Relaxed structures from a DFT study of Ti at the Σ5 (001) twist grain boundary in bcc Mo

They can include metastable forms and reference structures, such as a clean host or a free molecule. Learned potentials proposed many of the starting structures, and made any amorphous part.

A periodic cell (Mo163Ti), relaxed in r2SCAN with the first 32 atoms held:
164
Lattice="9.9636 0 0 0 9.9636 0 -1.9842 1.9842 26.1971" pbc="T T T"
Mo 8.542 0.077 0
Mo 5.398 1.915 0
Mo 3.56 5.059 0
Mo 0.416 6.897 0
Mo 2.547 2.244 0.391
Mo 6.412 4.729 0.389
Mo 7.529 7.226 0.391
Mo 1.431 9.711 0.389
Mo 3.637 0.346 1.726
Mo 0.344 1.646 1.73
Mo 8.619 5.328 1.726
Mo 5.326 6.629 1.73
Mo 7.367 2.426 1.924
Mo 4.48 3.487 1.946
Mo 1.596 4.55 1.923
Mo 2.384 7.408 1.924
Mo 9.462 8.469 1.946
Mo 6.578 9.532 1.923
Mo 4.986 2.981 24.251
Mo 1.066 5.079 24.274
Mo 3.925 5.868 24.273
Mo 0.004 7.963 24.251
Mo 6.049 10.062 24.274
Mo -1.057 10.85 24.273
Mo 1.845 2.138 24.471
Mo -1.837 3.827 24.467
Mo 6.827 7.12 24.471
Mo 3.145 8.81 24.467
Mo 6.228 4.914 25.808
Mo -1.239 6.03 25.807
Mo 1.246 9.896 25.808
Mo 3.743 11.012 25.807
Mo 8.487 0.494 3.422
Mo 5.457 1.498 3.414
Mo 2.483 2.453 3.4
Mo 9.462 3.485 3.411
Mo 6.478 4.522 3.4
Mo 3.505 5.477 3.419
Mo 0.475 6.479 3.417
Mo 7.465 7.436 3.402
Mo 4.481 8.469 3.414
Mo 1.497 9.503 3.398
Mo 3.485 0.488 4.942
Mo 0.494 1.507 4.941
Mo 8.472 5.47 4.947
Mo 5.475 6.483 4.946
Mo 7.468 2.491 4.99
Mo 4.482 3.483 4.997
Mo 1.5 4.482 4.99
Mo 2.486 7.472 4.99
Mo 9.465 8.471 5.001
Mo 6.477 9.465 4.994
Mo 9.462 3.486 6.546
Mo 6.467 4.485 6.547
Mo 1.49 9.463 6.542
Mo 5.481 1.494 6.554
Mo 2.49 2.489 6.556
Mo 3.488 5.48 6.555
Mo 0.495 6.471 6.56
Mo 7.472 7.473 6.552
Mo 4.484 8.474 6.551
Mo 8.475 10.459 6.561
Mo 0.485 1.488 8.092
Mo 7.473 2.49 8.115
Mo 4.492 3.484 8.14
Mo 1.488 4.5 8.142
Mo 8.459 5.478 8.107
Mo 5.477 6.483 8.102
Mo 2.493 7.474 8.114
Mo 3.487 10.456 8.097
Mo -0.494 8.453 8.155
Mo 6.481 9.476 8.151
Mo 5.465 1.497 9.698
Ti 2.489 2.524 9.695
Mo -0.467 3.476 9.687
Mo 6.456 4.488 9.684
Mo 3.486 5.437 9.695
Mo 0.499 6.475 9.7
Mo 7.476 7.505 9.695
Mo 4.508 8.461 9.687
Mo 1.48 9.481 9.687
Mo 8.466 10.424 9.701
Mo 0.495 1.482 11.178
Mo 7.57 2.551 11.172
Mo 8.368 5.415 11.175
Mo 5.478 6.481 11.17
Mo 2.587 7.527 11.171
Mo 3.407 10.382 11.188
Mo 4.612 3.356 11.369
Mo 1.366 4.622 11.377
Mo -0.363 8.315 11.368
Mo 6.352 9.609 11.367
Mo 2.424 2.705 12.698
Mo 3.551 5.252 12.724
Mo 7.408 7.7 12.711
Mo 8.545 10.23 12.711
Mo 4.507 8.108 13.049
Mo -0.476 3.13 13.052
Mo 6.447 4.839 13.053
Mo 1.481 9.821 13.059
Mo 6.724 2.04 13.493
Mo -0.739 5.925 13.5
Mo 1.736 7.021 13.495
Mo 4.249 10.912 13.508
Mo 4.83 3.16 14.827
Mo 1.158 4.807 14.821
Mo -0.159 8.145 14.82
Mo 6.144 9.782 14.816
Mo 1.927 1.887 15.016
Mo 4.06 6.088 15.02
Mo 6.907 6.863 15.018
Mo -0.92 11.067 15.017
Mo 7.972 3.982 15.055
Mo 2.992 8.964 15.054
Mo 6.939 1.981 16.489
Mo 0.003 3.007 16.512
Mo 2.994 3.984 16.511
Mo 5.984 4.96 16.517
Mo -0.954 5.982 16.494
Mo 1.955 6.964 16.49
Mo 4.985 7.989 16.513
Mo 7.976 8.964 16.512
Mo 1.003 9.943 16.516
Mo 4.029 10.966 16.495
Mo 4.975 2.989 18.04
Mo 1.009 4.977 18.043
Mo -0.007 7.971 18.038
Mo 5.992 9.959 18.042
Mo 1.997 1.983 18.091
Mo 7.975 3.981 18.101
Mo 3.99 5.979 18.085
Mo 6.978 6.965 18.093
Mo 2.993 8.963 18.101
Mo -0.991 10.96 18.083
Mo 6.975 1.991 19.638
Mo 0.004 2.987 19.65
Mo 2.994 3.979 19.645
Mo -0.992 5.973 19.647
Mo 1.993 6.973 19.638
Mo 7.976 8.96 19.645
Mo 3.99 10.955 19.647
Mo 5.986 4.974 19.656
Mo 4.986 7.969 19.65
Mo 1.004 9.957 19.655
Mo 1.988 1.989 21.249
Mo 4.986 2.985 21.194
Mo 1 4.982 21.202
Mo 3.989 5.969 21.21
Mo 6.969 6.971 21.25
Mo 0.005 7.967 21.194
Mo 5.982 9.964 21.202
Mo -0.993 10.951 21.209
Mo 7.986 3.977 21.253
Mo 3.004 8.959 21.253
Mo 6.976 2.007 22.779
Mo 0.005 2.983 22.788
Mo 2.997 3.958 22.784
Mo 6.021 4.98 22.8
Mo -1.029 5.967 22.796
Mo 1.994 6.989 22.779
Mo 4.986 7.965 22.788
Mo 7.979 8.94 22.784
Mo 1.038 9.963 22.799
Mo 3.952 10.949 22.796

A periodic cell (Mo163Ti), relaxed in r2SCAN with the first 32 atoms held:
164
Lattice="9.9636 0 0 0 9.9636 0 -1.9842 1.9842 26.1971" pbc="T T T"
Mo 8.542 0.077 0
Mo 5.398 1.915 0
Mo 3.56 5.059 0
Mo 0.416 6.897 0
Mo 2.547 2.244 0.391
Mo 6.412 4.729 0.389
Mo 7.529 7.226 0.391
Mo 1.431 9.711 0.389
Mo 3.637 0.346 1.726
Mo 0.344 1.646 1.73
Mo 8.619 5.328 1.726
Mo 5.326 6.629 1.73
Mo 7.367 2.426 1.924
Mo 4.48 3.487 1.946
Mo 1.596 4.55 1.923
Mo 2.384 7.408 1.924
Mo 9.462 8.469 1.946
Mo 6.578 9.532 1.923
Mo 4.986 2.981 24.251
Mo 1.066 5.079 24.274
Mo 3.925 5.868 24.273
Mo 0.004 7.963 24.251
Mo 6.049 10.062 24.274
Mo -1.057 10.85 24.273
Mo 1.845 2.138 24.471
Mo -1.837 3.827 24.467
Mo 6.827 7.12 24.471
Mo 3.145 8.81 24.467
Mo 6.228 4.914 25.808
Mo -1.239 6.03 25.807
Mo 1.246 9.896 25.808
Mo 3.743 11.012 25.807
Mo 8.488 0.494 3.416
Mo 5.457 1.498 3.413
Mo 2.484 2.454 3.398
Mo 9.463 3.486 3.408
Mo 6.481 4.524 3.394
Mo 3.507 5.476 3.416
Mo 0.475 6.48 3.414
Mo 7.465 7.436 3.398
Mo 4.48 8.467 3.408
Mo 1.498 9.504 3.395
Mo 3.489 0.489 4.947
Mo 0.494 1.504 4.944
Mo 5.476 6.487 4.946
Mo 7.467 2.491 4.987
Mo 4.482 3.487 5.004
Mo 1.498 4.483 4.994
Mo 8.469 5.47 4.951
Mo 2.486 7.473 4.991
Mo 9.466 8.467 5.001
Mo 6.482 9.464 4.997
Mo 8.471 0.497 6.549
Mo 2.49 2.488 6.541
Mo -0.494 3.486 6.539
Mo 6.476 4.486 6.541
Mo 7.471 7.476 6.548
Mo 4.481 8.469 6.546
Mo 1.489 9.469 6.535
Mo 5.476 1.495 6.554
Mo 3.489 5.473 6.556
Mo 0.494 6.477 6.558
Mo 0.496 1.495 8.109
Mo 7.47 2.491 8.111
Mo 8.467 5.471 8.113
Mo 5.477 6.477 8.102
Mo 2.49 7.482 8.12
Mo 3.486 10.461 8.104
Mo 4.48 3.476 8.158
Mo 1.493 4.498 8.152
Mo -0.497 8.453 8.153
Mo 6.481 9.475 8.156
Mo 5.48 1.494 9.69
Mo 2.502 2.526 9.679
Mo -0.48 3.492 9.672
Mo 6.453 4.485 9.682
Mo 3.482 5.446 9.703
Mo 0.498 6.477 9.699
Mo 7.478 7.504 9.699
Mo 4.508 8.467 9.688
Mo 1.477 9.46 9.667
Mo 8.458 10.424 9.682
Ti 0.499 1.496 11.144
Mo 7.592 2.545 11.179
Mo 8.364 5.413 11.183
Mo 5.481 6.476 11.155
Mo 2.595 7.537 11.18
Mo 3.369 10.406 11.18
Mo 4.638 3.34 11.365
Mo 1.348 4.622 11.371
Mo -0.351 8.329 11.368
Mo 6.323 9.611 11.367
Mo 2.456 2.748 12.71
Mo 3.557 5.239 12.713
Mo 7.406 7.711 12.71
Mo 8.508 10.201 12.713
Mo -0.444 3.084 13.088
Mo 6.404 4.902 13.104
Mo 4.554 8.053 13.094
Mo 1.439 9.87 13.096
Mo 6.728 2.051 13.487
Mo -0.747 5.923 13.488
Mo 1.749 7.027 13.486
Mo 4.238 10.898 13.489
Mo 4.831 3.14 14.827
Mo 1.149 4.825 14.825
Mo -0.147 8.119 14.83
Mo 6.136 9.805 14.822
Mo 1.923 1.883 15.007
Mo 7.976 3.982 15.044
Mo 4.054 6.08 15.024
Mo 6.912 6.865 15.023
Mo 2.99 8.965 15.044
Mo -0.921 11.062 15.008
Mo 6.94 1.984 16.491
Mo 0 3.006 16.508
Mo 2.991 3.982 16.504
Mo 5.982 4.957 16.516
Mo -0.955 5.98 16.498
Mo 1.957 6.965 16.494
Mo 4.984 7.99 16.511
Mo 7.976 8.964 16.504
Mo 1.002 9.941 16.514
Mo 4.025 10.962 16.494
Mo 4.974 2.987 18.04
Mo 1.009 4.975 18.045
Mo -0.008 7.97 18.042
Mo 5.99 9.958 18.043
Mo 1.996 1.983 18.088
Mo 7.975 3.98 18.098
Mo 3.989 5.976 18.085
Mo 6.978 6.966 18.092
Mo 2.992 8.962 18.098
Mo -0.992 10.959 18.081
Mo 6.975 1.991 19.637
Mo 0.003 2.986 19.649
Mo 2.993 3.978 19.643
Mo -0.993 5.973 19.647
Mo 1.994 6.973 19.638
Mo 4.986 7.969 19.65
Mo 7.975 8.96 19.643
Mo 3.989 10.955 19.646
Mo 5.985 4.974 19.655
Mo 1.003 9.956 19.655
Mo 1.987 1.988 21.248
Mo 4.986 2.985 21.194
Mo 1 4.981 21.202
Mo 3.988 5.969 21.209
Mo 6.969 6.971 21.249
Mo 0.004 7.967 21.195
Mo 5.982 9.964 21.202
Mo -0.993 10.951 21.208
Mo 7.986 3.977 21.252
Mo 3.004 8.959 21.252
Mo 6.976 2.007 22.778
Mo 0.004 2.983 22.787
Mo 2.996 3.957 22.784
Mo 6.02 4.98 22.8
Mo -1.03 5.967 22.796
Mo 1.994 6.989 22.779
Mo 4.986 7.965 22.788
Mo 7.979 8.94 22.783
Mo 1.039 9.962 22.799
Mo 3.952 10.949 22.796

A slab (Mo163Ti), relaxed in r2SCAN with the first 32 atoms held:
164
Lattice="9.9636 0 0 0 9.9636 0 0 0 38.3" pbc="T T F"
Mo 6.091 0.108 15.738
Mo 8.925 0.887 15.743
Mo 5.013 2.987 15.703
Mo 1.109 5.09 15.738
Mo 3.943 5.869 15.743
Mo 0.031 7.969 15.703
Mo 1.841 2.189 15.95
Mo 8.189 3.787 15.952
Mo 6.823 7.171 15.95
Mo 3.207 8.769 15.952
Mo 3.747 1.057 17.239
Mo 6.282 4.921 17.241
Mo 8.729 6.039 17.239
Mo 1.3 9.903 17.241
Mo 6.525 2.136 17.725
Mo 3.495 3.86 17.706
Mo 1.543 7.118 17.725
Mo 8.477 8.842 17.706
Mo 9.441 1.721 18.032
Mo 0.591 4.265 18.031
Mo 4.458 6.703 18.032
Mo 5.572 9.247 18.031
Mo 1.653 2.368 19.405
Mo 8.374 3.621 19.4
Mo 6.635 7.35 19.405
Mo 3.392 8.603 19.4
Mo 7.506 0.505 19.589
Mo 4.61 1.551 19.585
Mo 5.417 4.436 19.588
Mo 2.524 5.487 19.589
Mo 9.592 6.533 19.585
Mo 0.435 9.418 19.588
Ti 6.069 0.125 6.403
Mo 8.914 0.799 6.531
Mo 2.115 2.22 6.506
Mo 4.916 2.804 6.535
Mo 8.118 4.21 6.497
Mo 0.9 4.774 6.497
Mo 4.137 6.218 6.496
Mo 6.882 6.756 6.512
Mo 0.182 8.168 6.505
Mo 2.93 8.727 6.511
Mo 1.041 0.021 7.943
Mo 4.017 0.996 7.95
Mo 7.017 2.006 7.941
Mo 0.038 2.977 7.942
Mo 3.029 4.008 7.941
Mo 6.003 4.973 7.948
Mo 9.007 5.987 7.949
Mo 2.013 6.959 7.949
Mo 8.007 8.96 7.944
Mo 5.029 7.994 7.97
Mo 6.018 0.008 9.517
Mo 9.001 0.993 9.543
Mo 2.04 1.999 9.546
Mo 5.015 2.985 9.543
Mo 7.999 3.971 9.534
Mo 1.023 4.978 9.536
Mo 4.026 5.989 9.535
Mo 0.029 7.984 9.531
Mo 7.013 6.966 9.555
Mo 3.019 8.968 9.553
Mo 1.034 0.004 11.109
Mo 4.017 0.997 11.116
Mo 7.006 1.994 11.105
Mo 0.029 2.99 11.101
Mo 3.027 3.98 11.1
Mo 6.019 4.981 11.112
Mo 9 5.986 11.115
Mo 2.03 6.98 11.105
Mo 5.019 7.972 11.112
Mo 8.006 8.968 11.102
Mo 6.01 0.01 12.671
Mo 9.004 0.984 12.675
Mo 2.019 1.998 12.718
Mo 5.015 2.989 12.666
Mo 8.015 3.979 12.713
Mo 1.028 4.989 12.675
Mo 4.021 5.972 12.672
Mo 6.998 6.975 12.72
Mo 0.033 7.972 12.661
Mo 3.032 8.961 12.722
Mo 7.007 2.013 14.232
Mo 0.033 2.99 14.226
Mo 3.024 3.965 14.232
Mo 2.026 6.995 14.234
Mo 5.016 7.971 14.228
Mo 8.008 8.947 14.231
Mo 1.071 0.009 14.263
Mo 3.979 0.989 14.262
Mo 6.055 4.991 14.262
Mo 8.96 5.968 14.262
Mo 2.522 0.504 21.051
Mo 9.501 1.537 21.054
Mo 6.527 2.494 21.066
Mo 3.499 3.496 21.064
Mo 0.528 4.455 21.055
Mo 7.505 5.486 21.051
Mo 4.519 6.518 21.055
Mo 1.545 7.476 21.066
Mo 8.481 8.478 21.064
Mo 5.51 9.437 21.054
Mo 1.528 2.488 22.621
Mo 8.499 3.503 22.622
Mo 6.51 7.47 22.621
Mo 3.518 8.485 22.622
Mo 7.503 0.505 22.658
Mo 4.518 1.502 22.658
Mo 5.509 4.49 22.658
Mo 2.522 5.487 22.658
Mo 9.499 6.484 22.658
Mo 0.527 9.472 22.658
Mo 2.521 0.503 24.197
Mo 9.497 1.507 24.197
Mo 6.511 2.498 24.196
Mo 3.518 3.491 24.203
Mo 0.531 4.49 24.197
Mo 7.503 5.485 24.197
Mo 4.515 6.488 24.197
Mo 1.53 7.48 24.196
Mo 8.499 8.473 24.203
Mo 5.513 9.472 24.196
Mo 7.502 0.508 25.804
Mo 4.522 1.503 25.803
Mo 1.528 2.497 25.782
Mo 8.497 3.493 25.796
Mo 5.512 4.489 25.802
Mo 2.52 5.49 25.804
Mo 9.504 6.485 25.803
Mo 6.51 7.479 25.782
Mo 3.515 8.474 25.796
Mo 0.53 9.471 25.802
Mo 2.522 0.495 27.344
Mo 9.487 1.503 27.342
Mo 6.509 2.498 27.317
Mo 3.529 3.493 27.345
Mo 0.53 4.501 27.341
Mo 7.503 5.477 27.345
Mo 4.505 6.484 27.342
Mo 1.527 7.48 27.317
Mo 8.511 8.475 27.345
Mo 5.512 9.483 27.341
Mo 1.526 2.497 28.9
Mo 6.508 7.479 28.9
Mo 7.484 0.515 28.982
Mo 4.525 1.523 28.984
Mo 8.493 3.476 28.983
Mo 5.531 4.482 28.982
Mo 2.502 5.497 28.982
Mo 9.507 6.504 28.984
Mo 3.51 8.458 28.983
Mo 0.549 9.464 28.982
Mo 6.51 2.5 30.324
Mo 1.527 7.482 30.324
Mo 2.534 0.636 30.422
Mo 9.627 1.489 30.421
Mo 3.389 3.51 30.423
Mo 0.514 4.362 30.42
Mo 7.517 5.617 30.422
Mo 4.645 6.47 30.421
Mo 8.371 8.492 30.424
Mo 5.496 9.344 30.42
Mo 1.526 2.502 31.806
Mo 6.508 7.483 31.806

A slab (Mo163Ti), relaxed in r2SCAN with the first 32 atoms held:
164
Lattice="9.9636 0 0 0 9.9636 0 0 0 38.3" pbc="T T F"
Mo 6.091 0.108 15.738
Mo 8.925 0.887 15.743
Mo 5.013 2.987 15.703
Mo 1.109 5.09 15.738
Mo 3.943 5.869 15.743
Mo 0.031 7.969 15.703
Mo 1.841 2.189 15.95
Mo 8.189 3.787 15.952
Mo 6.823 7.171 15.95
Mo 3.207 8.769 15.952
Mo 3.747 1.057 17.239
Mo 6.282 4.921 17.241
Mo 8.729 6.039 17.239
Mo 1.3 9.903 17.241
Mo 6.525 2.136 17.725
Mo 3.495 3.86 17.706
Mo 1.543 7.118 17.725
Mo 8.477 8.842 17.706
Mo 9.441 1.721 18.032
Mo 0.591 4.265 18.031
Mo 4.458 6.703 18.032
Mo 5.572 9.247 18.031
Mo 1.653 2.368 19.405
Mo 8.374 3.621 19.4
Mo 6.635 7.35 19.405
Mo 3.392 8.603 19.4
Mo 7.506 0.505 19.589
Mo 4.61 1.551 19.585
Mo 5.417 4.436 19.588
Mo 2.524 5.487 19.589
Mo 9.592 6.533 19.585
Mo 0.435 9.418 19.588
Ti 5.078 3.112 6.405
Mo 9.157 1.189 6.504
Mo 1.93 1.751 6.508
Mo 7.923 3.796 6.535
Mo 1.114 5.219 6.502
Mo 3.934 5.79 6.534
Mo 7.116 7.2 6.498
Mo 9.869 7.763 6.498
Mo 3.129 9.207 6.5
Mo 5.878 9.745 6.509
Mo 7.011 1.988 7.942
Mo 0.045 3.009 7.937
Mo 3.021 3.987 7.945
Mo 6.02 4.995 7.945
Mo 9.004 5.964 7.947
Mo 2.033 6.998 7.941
Mo 5.006 7.96 7.942
Mo 8.008 8.979 7.944
Mo 4.032 1.017 7.974
Mo 1.015 9.951 7.955
Mo 8.994 1.007 9.535
Mo 5.022 2.995 9.514
Mo 1.044 4.99 9.532
Mo 4.02 5.971 9.545
Mo 7.002 6.963 9.535
Mo 0.026 7.964 9.533
Mo 3.028 8.981 9.548
Mo 6.014 9.96 9.543
Mo 2.021 1.995 9.553
Mo 8.005 3.984 9.556
Mo 1.039 0.002 11.116
Mo 4.018 1 11.124
Mo 7.006 2.001 11.104
Mo 0.033 2.992 11.097
Mo 3.025 3.983 11.103
Mo 6.014 4.981 11.119
Mo 8.993 5.979 11.113
Mo 2.027 6.976 11.098
Mo 5.017 7.971 11.1
Mo 8.009 8.972 11.104
Mo 6.009 0.007 12.674
Mo 9.001 0.988 12.672
Mo 2.015 1.994 12.721
Mo 5.016 2.992 12.662
Mo 8.015 3.978 12.723
Mo 1.031 4.992 12.669
Mo 4.021 5.969 12.675
Mo 6.998 6.978 12.714
Mo 0.032 7.97 12.665
Mo 3.033 8.965 12.717
Mo 7.006 2.013 14.232
Mo 0.034 2.99 14.224
Mo 3.027 3.966 14.231
Mo 2.023 6.993 14.231
Mo 5.016 7.971 14.224
Mo 8.008 8.948 14.235
Mo 1.074 0.009 14.264
Mo 3.976 0.986 14.264
Mo 6.053 4.991 14.264
Mo 8.959 5.972 14.264
Mo 2.523 0.504 21.051
Mo 9.501 1.536 21.055
Mo 6.526 2.494 21.066
Mo 3.5 3.496 21.064
Mo 0.528 4.455 21.055
Mo 7.504 5.486 21.051
Mo 4.519 6.518 21.054
Mo 1.545 7.476 21.066
Mo 8.481 8.478 21.064
Mo 5.51 9.437 21.055
Mo 1.528 2.488 22.621
Mo 8.499 3.503 22.622
Mo 6.51 7.47 22.621
Mo 3.518 8.485 22.622
Mo 7.503 0.505 22.658
Mo 4.517 1.502 22.658
Mo 5.509 4.49 22.658
Mo 2.522 5.487 22.658
Mo 9.499 6.484 22.659
Mo 0.527 9.472 22.658
Mo 2.521 0.503 24.197
Mo 9.496 1.506 24.197
Mo 6.511 2.498 24.196
Mo 3.518 3.491 24.203
Mo 0.531 4.49 24.196
Mo 7.503 5.485 24.197
Mo 4.515 6.488 24.197
Mo 1.53 7.48 24.196
Mo 8.499 8.473 24.203
Mo 5.513 9.472 24.196
Mo 7.502 0.508 25.804
Mo 4.522 1.503 25.803
Mo 1.528 2.497 25.782
Mo 8.497 3.492 25.795
Mo 5.511 4.489 25.802
Mo 2.52 5.49 25.804
Mo 9.504 6.485 25.803
Mo 6.51 7.479 25.782
Mo 3.515 8.474 25.796
Mo 0.53 9.471 25.802
Mo 2.522 0.495 27.344
Mo 9.487 1.502 27.342
Mo 6.509 2.498 27.317
Mo 3.529 3.493 27.345
Mo 0.53 4.501 27.341
Mo 7.503 5.477 27.344
Mo 4.505 6.484 27.342
Mo 1.527 7.48 27.317
Mo 8.511 8.475 27.345
Mo 5.512 9.483 27.341
Mo 1.526 2.497 28.9
Mo 6.508 7.479 28.9
Mo 7.484 0.514 28.982
Mo 4.525 1.522 28.984
Mo 8.492 3.476 28.982
Mo 5.531 4.482 28.982
Mo 2.502 5.496 28.982
Mo 9.507 6.504 28.984
Mo 3.51 8.457 28.983
Mo 0.549 9.464 28.982
Mo 6.51 2.499 30.324
Mo 1.527 7.482 30.324
Mo 2.535 0.636 30.422
Mo 9.626 1.488 30.421
Mo 3.389 3.51 30.423
Mo 0.514 4.363 30.42
Mo 7.517 5.617 30.422
Mo 4.644 6.47 30.421
Mo 8.371 8.492 30.423
Mo 5.496 9.344 30.42
Mo 1.525 2.501 31.805
Mo 6.508 7.483 31.805

A slab (Mo163Ti), relaxed in r2SCAN with the first 32 atoms held:
164
Lattice="9.9636 0 0 0 9.9636 0 0 0 38.3" pbc="T T F"
Mo 6.091 0.108 15.738
Mo 8.925 0.887 15.743
Mo 5.013 2.987 15.703
Mo 1.109 5.09 15.738
Mo 3.943 5.869 15.743
Mo 0.031 7.969 15.703
Mo 1.841 2.189 15.95
Mo 8.189 3.787 15.952
Mo 6.823 7.171 15.95
Mo 3.207 8.769 15.952
Mo 3.747 1.057 17.239
Mo 6.282 4.921 17.241
Mo 8.729 6.039 17.239
Mo 1.3 9.903 17.241
Mo 6.525 2.136 17.725
Mo 3.495 3.86 17.706
Mo 1.543 7.118 17.725
Mo 8.477 8.842 17.706
Mo 9.441 1.721 18.032
Mo 0.591 4.265 18.031
Mo 4.458 6.703 18.032
Mo 5.572 9.247 18.031
Mo 1.653 2.368 19.405
Mo 8.374 3.621 19.4
Mo 6.635 7.35 19.405
Mo 3.392 8.603 19.4
Mo 7.506 0.505 19.589
Mo 4.61 1.551 19.585
Mo 5.417 4.436 19.588
Mo 2.524 5.487 19.589
Mo 9.592 6.533 19.585
Mo 0.435 9.418 19.588
Ti 2.973 8.847 6.408
Mo 6.099 0.252 6.504
Mo 8.859 0.796 6.505
Mo 2.15 2.208 6.512
Mo 4.903 2.748 6.497
Mo 8.13 4.188 6.5
Mo 0.911 4.753 6.494
Mo 4.122 6.163 6.533
Mo 6.917 6.743 6.504
Mo 0.129 8.161 6.532
Mo 1.029 0.006 7.947
Mo 7.024 2.008 7.949
Mo 0.029 2.975 7.944
Mo 3.032 3.995 7.944
Mo 6.006 4.961 7.946
Mo 8.998 5.986 7.946
Mo 2.019 6.963 7.941
Mo 5.02 7.968 7.946
Mo 7.995 8.945 7.936
Mo 4.008 0.972 7.976
Mo 6.018 0 9.54
Mo 9.01 0.978 9.534
Mo 5.008 2.974 9.532
Mo 8.012 3.991 9.549
Mo 1.036 4.998 9.523
Mo 4.021 5.978 9.545
Mo 6.995 6.969 9.545
Mo 0.037 7.971 9.54
Mo 3.019 8.96 9.529
Mo 2.022 2.002 9.556
Mo 4.012 0.992 11.124
Mo 7.002 1.992 11.102
Mo 0.032 2.98 11.104
Mo 3.023 3.981 11.101
Mo 6.015 4.981 11.111
Mo 9.002 5.977 11.112
Mo 2.026 6.978 11.107
Mo 5.015 7.968 11.105
Mo 8.007 8.959 11.095
Mo 1.034 9.958 11.114
Mo 6.012 0.01 12.673
Mo 9.004 0.986 12.67
Mo 2.018 1.999 12.722
Mo 5.015 2.984 12.662
Mo 8.015 3.982 12.721
Mo 1.028 4.992 12.667
Mo 4.022 5.968 12.676
Mo 6.996 6.977 12.717
Mo 0.034 7.974 12.665
Mo 3.032 8.96 12.72
Mo 7.004 2.012 14.233
Mo 0.032 2.987 14.228
Mo 3.025 3.964 14.232
Mo 2.024 6.993 14.233
Mo 5.015 7.97 14.225
Mo 8.007 8.946 14.23
Mo 1.071 0.007 14.263
Mo 3.978 0.986 14.265
Mo 6.055 4.992 14.262
Mo 8.96 5.964 14.262
Mo 2.522 0.504 21.051
Mo 9.501 1.537 21.054
Mo 6.526 2.494 21.066
Mo 3.499 3.496 21.064
Mo 0.528 4.455 21.055
Mo 7.504 5.486 21.051
Mo 4.519 6.518 21.055
Mo 1.545 7.476 21.066
Mo 8.481 8.478 21.064
Mo 5.51 9.437 21.054
Mo 1.528 2.488 22.621
Mo 8.499 3.503 22.622
Mo 6.51 7.47 22.621
Mo 3.518 8.484 22.622
Mo 7.503 0.505 22.658
Mo 4.517 1.502 22.658
Mo 5.509 4.49 22.658
Mo 2.521 5.487 22.658
Mo 9.499 6.484 22.658
Mo 0.527 9.472 22.658
Mo 2.521 0.503 24.197
Mo 9.496 1.506 24.197
Mo 6.511 2.498 24.196
Mo 3.518 3.491 24.203
Mo 0.531 4.49 24.196
Mo 7.503 5.484 24.197
Mo 4.514 6.488 24.197
Mo 1.529 7.48 24.196
Mo 8.499 8.473 24.203
Mo 5.513 9.471 24.196
Mo 7.502 0.508 25.804
Mo 4.522 1.503 25.803
Mo 1.528 2.497 25.782
Mo 8.497 3.492 25.795
Mo 5.511 4.489 25.802
Mo 2.52 5.49 25.804
Mo 9.504 6.485 25.803
Mo 6.51 7.479 25.782
Mo 3.515 8.474 25.796
Mo 0.53 9.47 25.802
Mo 2.522 0.495 27.344
Mo 9.487 1.502 27.342
Mo 6.509 2.498 27.317
Mo 3.529 3.493 27.345
Mo 0.53 4.501 27.341
Mo 7.503 5.477 27.344
Mo 4.505 6.484 27.342
Mo 1.527 7.479 27.317
Mo 8.511 8.475 27.345
Mo 5.512 9.483 27.341
Mo 1.526 2.497 28.899
Mo 6.508 7.478 28.899
Mo 7.484 0.514 28.982
Mo 4.525 1.522 28.984
Mo 8.492 3.475 28.983
Mo 5.531 4.482 28.982
Mo 2.502 5.496 28.982
Mo 9.507 6.504 28.984
Mo 3.51 8.457 28.983
Mo 0.549 9.463 28.982
Mo 6.509 2.5 30.324
Mo 1.528 7.482 30.324
Mo 2.535 0.635 30.422
Mo 9.627 1.488 30.421
Mo 3.389 3.509 30.423
Mo 0.515 4.361 30.42
Mo 7.517 5.617 30.422
Mo 4.645 6.47 30.421
Mo 8.371 8.491 30.423
Mo 5.496 9.343 30.42
Mo 1.527 2.501 31.806
Mo 6.508 7.482 31.806
